Relaxed crystal structures

SrIr2O5 (P4bm), relaxed in r2SCAN:
{"group": "P4bm", "cell": {"a": 5.268, "c": 7.161}, "sites": [["Sr", "2b", 0.5, 0, 0], ["Ir", "2a", 0, 0, 0.3167], ["Ir", "2a", 0, 0, 0.6719], ["O", "2a", 0, 0, 0.0244], ["O", "4c", 0.1874, 0.6874, 0.3041], ["O", "4c", 0.2925, 0.7925, 0.6966]]}

SrIr2O5 (P42/mnm), relaxed in r2SCAN:
{"group": "P4_2/mnm", "cell": {"a": 11.132, "c": 3.185}, "sites": [["Sr", "4f", 0.1411, 0.1411, 0], ["Ir", "8i", 0.9244, 0.3091, 0], ["O", "4g", 0.7594, 0.2406, 0], ["O", "8i", 0.479, 0.2888, 0], ["O", "8i", 0.09, 0.3788, 0]]}

SrIr2O5 (Cmcm), relaxed in r2SCAN:
{"group": "Cmcm", "cell": {"a": 3.189, "b": 10.53, "c": 12.198}, "sites": [["Sr", "4c", 0, 0.9618, 0.25], ["Ir", "8f", 0, 0.2059, 0.1021], ["O", "4c", 0, 0.2823, 0.25], ["O", "8f", 0, 0.5978, 0.1328], ["O", "8f", 0, 0.8216, 0.0634]]}

SrIr2O5 (Pm), relaxed in r2SCAN:
{"group": "Pm", "cell": {"a": 10.202, "b": 3.194, "c": 23.767, "beta": 80.12}, "sites": [["Sr", "1a", 0.841, 0, 0.26], ["Sr", "1a", 0.1428, 0, 0.7407], ["Sr", "1b", 0.3303, 0.5, 0.2552], ["Sr", "1b", 0.6536, 0.5, 0.7383], ["Sr", "1a", 0.2757, 0, 0.4165], ["Sr", "1a", 0.7086, 0, 0.5764], ["Sr", "1b", 0.7767, 0.5, 0.417], ["Sr", "1b", 0.2074, 0.5, 0.5769], ["Ir", "1b", 0.0062, 0.5, -0.0108], ["Ir", "1a", 0.2765, 0, 0.0427], ["Ir", "1a", 0.7211, 0, 0.9469], ["Ir", "1b", 0.5673, 0.5, 0.0737], ["Ir", "1b", 0.4313, 0.5, 0.9163], ["Ir", "1a", 0.8572, 0, 0.1213], ["Ir", "1b", 0.1247, 0.5, 0.1731], ["Ir", "1b", 0.8635, 0.5, 0.8174], ["Ir", "1a", 0.6159, 0, 0.1794], ["Ir", "1a", 0.3688, 0, 0.8122], ["Ir", "1b", 0.0564, 0.5, 0.3361], ["Ir", "1b", 0.9286, 0.5, 0.6564], ["Ir", "1a", 0.5549, 0, 0.3371], ["Ir", "1a", 0.4279, 0, 0.6556], ["Ir", "1b", -0.0073, 0.5, 0.4964], ["Ir", "1a", 0.4921, 0, 0.4963], ["O", "1a", 0.1065, 0, 0.0122], ["O", "1a", 0.8921, 0, 0.9773], ["O", "1b", 0.2177, 0.5, 0.0919], ["O", "1b", 0.7781, 0.5, 0.8977], ["O", "1b", 0.3387, 0.5, 0.9949], ["O", "1b", 0.6611, 0.5, -0.0052], ["O", "1a", 0.6804, 0, 0.0913], ["O", "1a", 0.3218, 0, 0.8978], ["O", "1a", 0.4533, 0, 0.0652], ["O", "1a", 0.5437, 0, 0.9262], ["O", "1b", 0.9183, 0.5, 0.0748], ["O", "1b", 0.0876, 0.5, 0.9177], ["O", "1b", 0.7633, 0.5, 0.1835], ["O", "1b", 0.2624, 0.5, 0.7985], ["O", "1b", 0.509, 0.5, 0.162], ["O", "1b", 0.4804, 0.5, 0.8309], ["O", "1a", 0.2314, 0, 0.1899], ["O", "1a", 0.7535, 0, 0.8015], ["O", "1a", 0.0167, 0, 0.1567], ["O", "1a", 0.9715, 0, 0.8302], ["O", "1b", 0.024, 0.5, 0.2545], ["O", "1b", 0.9574, 0.5, 0.7366], ["O", "1a", 0.5175, 0, 0.2587], ["O", "1a", 0.4685, 0, 0.7334], ["O", "1a", 0.1824, 0, 0.3216], ["O", "1a", 0.8021, 0, 0.6707], ["O", "1a", 0.9301, 0, 0.3511], ["O", "1a", 0.055, 0, 0.643], ["O", "1b", 0.6823, 0.5, 0.3208], ["O", "1b", 0.3024, 0.5, 0.672], ["O", "1b", 0.4289, 0.5, 0.352], ["O", "1b", 0.5536, 0.5, 0.6403], ["O", "1b", 0.0881, 0.5, 0.4161], ["O", "1b", 0.8966, 0.5, 0.5768], ["O", "1a", 0.5917, 0, 0.4163], ["O", "1a", 0.3917, 0, 0.5762], ["O", "1a", 0.8776, 0, 0.4823], ["O", "1a", 0.1075, 0, 0.5106], ["O", "1b", 0.3783, 0.5, 0.4817], ["O", "1b", 0.6059, 0.5, 0.511]]}

SrIr2O5 (C2/m), relaxed in r2SCAN:
{"group": "C2/m", "cell": {"a": 19.634, "b": 3.202, "c": 6.561, "beta": 113.14}, "sites": [["Sr", "4i", 0.6496, 0, 0.4792], ["Ir", "2a", 0, 0, 0], ["Ir", "2d", 0, 0.5, 0.5], ["Ir", "4i", 0.204, 0, 0.1061], ["O", "4i", 0.1101, 0, 0.1487], ["O", "4i", 0.7398, 0, 0.3088], ["O", "4i", 0.6918, 0, 0.9019], ["O", "4i", 0.4987, 0, 0.1915], ["O", "4i", 0.0668, 0, 0.5609]]}

SrIr2O5 (P-1), relaxed in r2SCAN:
{"group": "P-1", "cell": {"a": 5.408, "b": 8.257, "c": 7.222, "alpha": 106.84, "beta": 61.6, "gamma": 70.97}, "sites": [["Sr", "2i", 0.616, 0.1979, 0.4474], ["Ir", "2i", 0.8065, 0.3941, -0.0069], ["Ir", "2i", 0.6015, 0.8023, -0.0013], ["O", "2i", 0.2122, 0.0883, 0.1963], ["O", "2i", -0.0262, 0.481, 0.1814], ["O", "2i", 0.3881, 0.675, 0.1807], ["O", "2i", 0.7431, 0.8614, 0.205], ["O", "2i", 0.5588, 0.2962, 0.1737]]}

SrIr2O5 (P-1), relaxed in r2SCAN:
{"group": "P-1", "cell": {"a": 13.587, "b": 6.329, "c": 6.5, "alpha": 61.43, "beta": 105.16, "gamma": 83.28}, "sites": [["Sr", "2i", 0.2729, 0.7075, 0.4448], ["Sr", "2i", 0.8663, 0.8178, 0.4372], ["Ir", "2i", -0.0012, 0.2459, -0.0003], ["Ir", "2i", 0.2003, 0.4479, -0.0003], ["Ir", "2i", 0.4009, 0.1375, 0.0137], ["Ir", "2i", 0.4005, 0.6464, 0.0081], ["O", "2i", 0.1555, 0.1447, 0.1865], ["O", "2i", 0.1543, 0.5807, 0.1939], ["O", "2i", 0.3607, 0.3177, 0.1867], ["O", "2i", 0.3814, 0.8076, 0.1899], ["O", "2i", 0.5597, 0.0252, 0.1679], ["O", "2i", 0.5625, 0.5331, 0.1663], ["O", "2i", 0.7522, 0.6791, 0.1979], ["O", "2i", 0.7531, 0.2512, 0.1931], ["O", "2i", 0.966, 0.4197, 0.1853], ["O", "2i", 0.9848, 0.9105, 0.1989]]}

SrIr2O5 (P-1), relaxed in r2SCAN+rVV10:
{"group": "P-1", "cell": {"a": 5.397, "b": 8.239, "c": 7.181, "alpha": 106.94, "beta": 61.5, "gamma": 70.95}, "sites": [["Sr", "2i", 0.6168, 0.1975, 0.4474], ["Ir", "2i", 0.8063, 0.3943, -0.0064], ["Ir", "2i", 0.6016, 0.802, -0.002], ["O", "2i", 0.2111, 0.0894, 0.1991], ["O", "2i", -0.0273, 0.482, 0.1835], ["O", "2i", 0.3857, 0.6761, 0.1822], ["O", "2i", 0.7424, 0.862, 0.2053], ["O", "2i", 0.5569, 0.2973, 0.176]]}

SrIr2O5 (P42/mnm), relaxed in r2SCAN+rVV10:
{"group": "P4_2/mnm", "cell": {"a": 11.083, "c": 3.178}, "sites": [["Sr", "4f", 0.1393, 0.1393, 0], ["Ir", "8i", 0.9237, 0.3091, 0], ["O", "4g", 0.7581, 0.2419, 0], ["O", "8i", 0.4779, 0.2896, 0], ["O", "8i", 0.0895, 0.3787, 0]]}

CaIr2O5 (P-1), relaxed in r2SCAN:
{"group": "P-1", "cell": {"a": 5.359, "b": 8.21, "c": 6.98, "alpha": 107.13, "beta": 60.91, "gamma": 70.53}, "sites": [["Ca", "2i", 0.6163, 0.1903, 0.4466], ["Ir", "2i", 0.8062, 0.3935, -0.0047], ["Ir", "2i", 0.6014, 0.8006, -0.0068], ["O", "2i", 0.1943, 0.0903, 0.2007], ["O", "2i", -0.038, 0.4897, 0.1949], ["O", "2i", 0.3785, 0.6816, 0.1915], ["O", "2i", 0.7251, 0.8693, 0.2189], ["O", "2i", 0.5533, 0.2981, 0.1895]]}

SrIr2O5 (Pbcm), relaxed in r2SCAN:
{"group": "Pbcm", "cell": {"a": 9.241, "b": 6.446, "c": 6.341}, "sites": [["Sr", "4d", 0.0397, 0.032, 0.25], ["Ir", "4c", 0.6783, 0.25, 0], ["Ir", "4d", 0.3343, 0.2548, 0.25], ["O", "4c", 0.1953, 0.25, 0], ["O", "4c", 0.4653, 0.25, 0], ["O", "4c", 0.892, 0.25, 0], ["O", "4d", 0.3227, 0.944, 0.25], ["O", "4d", 0.3242, 0.5605, 0.25]]}

SrIr2O5 (Pmma), relaxed in r2SCAN:
{"group": "Pmma", "cell": {"a": 6.455, "b": 3.177, "c": 9.089}, "sites": [["Sr", "2a", 0, 0, 0], ["Ir", "2e", 0.25, 0, 0.326], ["Ir", "2f", 0.25, 0.5, 0.6757], ["O", "2f", 0.25, 0.5, 0.1833], ["O", "2f", 0.25, 0.5, 0.459], ["O", "2f", 0.25, 0.5, 0.8904], ["O", "4i", 0.0582, 0, 0.6782]]}

SrIr2O5 (Pbcm), relaxed in r2SCAN+rVV10:
{"group": "Pbcm", "cell": {"a": 9.175, "b": 6.425, "c": 6.333}, "sites": [["Sr", "4d", 0.0358, 0.0291, 0.25], ["Ir", "4c", 0.6779, 0.25, 0], ["Ir", "4d", 0.3326, 0.2544, 0.25], ["O", "4c", 0.1924, 0.25, 0], ["O", "4c", 0.464, 0.25, 0], ["O", "4c", 0.8922, 0.25, 0], ["O", "4d", 0.3226, 0.9438, 0.25], ["O", "4d", 0.3238, 0.5604, 0.25]]}
